Relaxed surfaces of Fe3Ni (R-3m)

Miller indices refer to the conventional cell with roughly a = 8.0 Å, c = 2.5 Å. A slab's termination, or an adsorbate's site, needn't be the most stable one. Unless it was free, the lattice is the bulk crystal's, which may come from another functional.

A (11-20) slab (9 Fe and 3 Ni atoms, net moment 27.7 μB), relaxed in r2SCAN with the first 4 atoms held:
12
Lattice="2.4678 0 0 0.8226 4.6411 0 0 0 24.1884" pbc="T T F"
Fe 2.056 1.16 11.089
Fe 1.234 3.481 11.089
Fe 1.234 0 13.099
Ni 0.411 2.321 13.099
Fe 2.06 1.169 7.085
Fe 1.23 3.472 7.085
Ni 1.234 0 9.07
Fe 0.411 2.321 9.082
Fe 2.061 1.17 15.119
Fe 1.229 3.471 15.119
Ni 1.234 0 17.011
Fe 0.411 2.321 17.121

A (02-21) slab (18 Fe and 6 Ni atoms, net moment 55.6 μB), relaxed in r2SCAN:
24
Lattice="4.9241 0 0 -1.6376 4.6438 0 0 0 24.2059" pbc="T T F"
Fe 2.855 0.553 7.032
Fe -0.428 2.877 7.032
Fe 0.39 0.552 7.115
Ni 2.025 2.861 7.17
Fe 1.231 1.739 9.087
Fe 3.696 1.737 9.071
Fe 0.409 4.063 9.071
Ni 2.876 4.064 9.094
Ni 0.416 0.587 11.099
Fe 2.878 0.58 11.095
Fe -0.41 2.907 11.095
Fe 2.054 2.902 11.107
Ni 1.233 1.743 13.107
Fe 3.695 1.75 13.111
Fe 0.422 4.067 13.111
Fe 2.882 4.072 13.099
Fe 0.418 0.591 15.119
Fe 2.877 0.593 15.135
Fe -0.398 2.91 15.135
Ni 2.059 2.909 15.112
Ni 2.911 4.113 17.036
Fe 1.259 1.778 17.091
Fe 3.718 1.777 17.173
Fe 0.44 4.097 17.173

A (10-11) slab (15 Fe and 5 Ni atoms, net moment 46.6 μB), relaxed in r2SCAN with the first 8 atoms held:
20
Lattice="4.7135 0 0 -2.1414 4.199 0 0 0 24.6068" pbc="T T F"
Fe 0.64 1.045 10.559
Ni 1.926 3.144 10.559
Fe 2.781 0.693 11.722
Fe -0.646 2.793 11.722
Fe 0.209 0.342 12.885
Ni 1.495 2.441 12.885
Fe 3.637 2.09 14.048
Fe 0.209 4.189 14.048
Fe 3.514 2.022 7.168
Fe 0.205 4.049 7.168
Fe 1.077 1.759 8.175
Ni 2.381 3.887 8.204
Fe 3.204 1.39 9.398
Fe -0.217 3.486 9.398
Ni 1.066 1.74 15.17
Fe 2.337 3.816 15.23
Fe 3.163 1.306 16.444
Fe -0.273 3.411 16.444
Ni 0.656 1.072 17.359
Fe 1.938 3.164 17.523

A (10-10) slab (15 Fe and 5 Ni atoms, net moment 46.4 μB), relaxed in r2SCAN with the first 8 atoms held:
20
Lattice="2.4678 0 0 0 8.0387 0 0 0 24.5826" pbc="T T F"
Ni 1.234 0 10.551
Fe 1.234 4.019 10.551
Fe 0.411 2.01 11.711
Fe 0.411 6.029 11.711
Fe 2.056 0 12.871
Ni 2.056 4.019 12.871
Fe 1.234 2.01 14.032
Fe 1.234 6.029 14.032
Fe 1.406 2.091 7.163
Fe 1.406 5.948 7.163
Fe 0.385 0 8.127
Ni 0.409 4.019 8.242
Fe 2.066 1.988 9.396
Fe 2.066 6.05 9.396
Ni 0.405 0 15.181
Fe 0.399 4.019 15.172
Fe 2.074 2.025 16.412
Fe 2.074 6.014 16.412
Fe 1.13 0 17.432
Ni 1.065 4.019 17.364

A (21-31) slab (18 Fe and 6 Ni atoms, net moment 56.5 μB), relaxed in r2SCAN with the first 8 atoms held:
24
Lattice="4.7135 0 0 1.7107 5.4259 0 0 0 24.04" pbc="T T F"
Ni 4.067 2.448 10.67
Fe 4.923 5.161 10.67
Fe 0.64 0.552 11.57
Fe 1.495 3.265 11.57
Fe 2.781 1.368 12.47
Ni 3.637 4.081 12.47
Fe 4.923 2.184 13.37
Fe 5.778 4.897 13.37
Fe 0.924 1.943 7.146
Ni 1.95 4.541 7.225
Fe 2.387 0.001 7.871
Fe 3.183 2.691 7.934
Ni 4.45 0.824 8.869
Fe 5.334 3.527 8.874
Fe 1.917 1.619 9.755
Fe 2.795 4.351 9.757
Ni 1.474 0.283 14.281
Fe 2.335 2.993 14.285
Fe 3.671 1.096 15.181
Fe 4.481 3.824 15.159
Ni 1.097 1.946 16.077
Fe 1.873 4.587 16.134
Fe 2.308 0.044 16.865
Fe 3.368 2.701 16.896

A (13-41) slab (42 Fe and 14 Ni atoms, net moment 130.8 μB), relaxed in r2SCAN:
56
Lattice="4.9241 0 0 -1.6261 12.2956 0 0 0 24.7848" pbc="T T F"
Fe -1.414 11.827 7.209
Fe 1.036 11.771 7.161
Fe -0.478 9.633 7.829
Fe 0.235 3.5 7.862
Ni 2.698 3.477 8.032
Ni 1.99 9.667 7.962
Fe 3.677 1.331 8.519
Fe 2.9 7.462 8.523
Fe 1.218 1.32 8.559
Fe 0.435 7.478 8.582
Fe 1.343 5.293 9.263
Ni 3.806 5.287 9.263
Fe 0.361 11.427 9.399
Ni 2.83 11.441 9.411
Fe 2.029 3.053 10.141
Fe 4.509 3.065 10.106
Fe 1.229 9.233 10.131
Fe 3.696 9.223 10.109
Ni -0.358 7.029 10.831
Fe 2.105 7.032 10.817
Ni 0.394 0.876 10.903
Fe 2.858 0.87 10.889
Fe 0.457 4.841 11.597
Fe 2.925 4.848 11.581
Fe -0.435 10.975 11.674
Fe 2.032 10.978 11.682
Ni 1.237 2.64 12.392
Fe 3.699 2.64 12.392
Ni 0.424 8.788 12.392
Fe 2.886 8.788 12.392
Fe 1.282 6.601 13.11
Fe 3.74 6.597 13.103
Fe 2.017 0.439 13.187
Fe 4.472 0.432 13.204
Fe -0.385 4.41 13.895
Ni 2.08 4.404 13.881
Fe -1.257 10.544 13.968
Ni 1.205 10.547 13.953
Fe 0.445 2.227 14.644
Fe 2.889 2.215 14.678
Fe -0.382 8.343 14.653
Fe 2.076 8.352 14.675
Fe 0.486 6.148 15.386
Ni 2.941 6.134 15.374
Fe -0.496 12.283 15.522
Ni 1.966 12.288 15.521
Fe 1.256 3.96 16.226
Fe 0.412 10.097 16.203
Fe 3.721 3.949 16.266
Fe 2.872 10.114 16.262
Ni -0.224 1.803 16.753
Ni 3.782 7.909 16.823
Fe 2.238 1.78 16.923
Fe 1.325 7.943 16.956
Fe 2.261 5.749 17.576
Fe -0.189 5.804 17.623

A (24-61) slab (27 Fe and 9 Ni atoms, net moment 84.7 μB), relaxed in r2SCAN:
36
Lattice="4.9241 0 0 0.0115 8.0527 0 0 0 23.4277" pbc="T T F"
Fe 1.926 3.021 7.145
Fe 4.366 2.975 7.124
Fe 1.883 7.046 7.1
Ni 4.343 7.064 7.277
Fe 0.425 5.037 8.127
Ni 0.473 1.01 8.176
Fe 2.924 1.009 8.177
Fe 2.885 5.031 8.173
Ni 1.222 3.038 9.392
Fe 3.688 3.033 9.387
Fe 1.233 7.041 9.388
Fe 3.677 7.037 9.425
Fe 2.064 1.018 10.542
Fe 4.532 1.024 10.531
Fe 4.528 5.034 10.55
Ni 2.061 5.035 10.555
Fe 0.418 3.028 11.714
Fe 2.88 3.028 11.714
Fe 0.424 7.054 11.714
Ni 2.886 7.054 11.714
Fe 1.232 1.022 12.878
Ni 3.699 1.021 12.873
Fe 1.228 5.032 12.897
Fe 3.696 5.038 12.885
Fe 2.072 3.023 14.04
Ni 4.538 3.018 14.036
Fe 2.095 7.071 14.002
Fe 4.539 7.068 14.039
Fe 0.411 1.019 15.3
Fe 2.875 1.025 15.254
Ni 0.363 5.046 15.251
Fe 2.836 5.047 15.25
Ni 1.429 7.044 16.151
Fe 3.834 3.035 16.283
Fe 1.394 3.081 16.303
Fe 3.889 7.063 16.327

A (40-41) slab (24 Fe and 8 Ni atoms, net moment 75.4 μB), relaxed in r2SCAN:
32
Lattice="5.6892 0 0 0.0099 5.6892 0 0 0 24.096" pbc="T T F"
Fe 3.504 0.66 7.082
Fe 0.666 3.503 7.082
Ni 0.791 0.789 7.158
Fe 3.547 3.541 7.153
Ni 5.004 4.995 8.432
Fe 2.138 2.134 8.49
Fe 4.974 2.113 8.464
Fe 2.122 4.97 8.464
Fe 0.702 0.701 9.936
Fe 3.551 0.695 9.91
Fe 0.701 3.55 9.91
Ni 3.563 3.556 9.917
Ni 2.13 2.126 11.327
Fe 4.972 2.128 11.334
Fe 2.137 4.968 11.334
Fe 4.981 4.972 11.331
Ni 0.705 0.704 12.769
Fe 3.552 0.702 12.762
Fe 3.553 3.547 12.765
Fe 0.708 3.55 12.762
Fe 2.132 2.129 14.16
Fe 4.972 2.135 14.186
Fe 2.144 4.969 14.186
Ni 4.971 4.963 14.179
Fe 0.697 0.696 15.606
Fe 3.55 0.717 15.632
Fe 0.723 3.548 15.632
Ni 3.53 3.524 15.664
Ni 2.044 2.04 16.938
Fe 4.986 4.978 16.943
Fe 5.02 2.17 17.014
Fe 2.179 5.016 17.014

A (41-50) slab (21 Fe and 7 Ni atoms, net moment 65 μB), relaxed in r2SCAN with the first 12 atoms held:
28
Lattice="2.4678 0 0 0.8226 12.2793 0 0 0 24.0146" pbc="T T F"
Fe 1.234 1.316 10.108
Fe 2.879 7.455 10.108
Fe 0.411 3.508 10.868
Ni 2.056 9.648 10.868
Fe 2.056 5.701 11.628
Fe 1.234 11.841 11.628
Ni 2.056 1.754 12.387
Fe 1.234 7.894 12.387
Fe 1.234 3.947 13.147
Fe 2.879 10.087 13.147
Fe 1.234 0 13.906
Ni 0.411 6.14 13.906
Fe 0.547 4.836 7.161
Fe 2.24 10.979 7.155
Fe 2.105 7.02 7.826
Ni 0.445 0.826 7.932
Fe 1.98 3.009 8.503
Fe 1.193 9.193 8.533
Ni 1.242 5.252 9.364
Fe 2.909 11.38 9.366
Fe 0.38 2.186 14.65
Fe 2.039 8.341 14.651
Ni 1.241 10.558 15.416
Fe 2.118 4.405 15.494
Fe 1.978 0.387 16.178
Fe 1.21 6.629 16.188
Ni 1.114 2.582 16.77
Fe 2.713 8.869 16.819
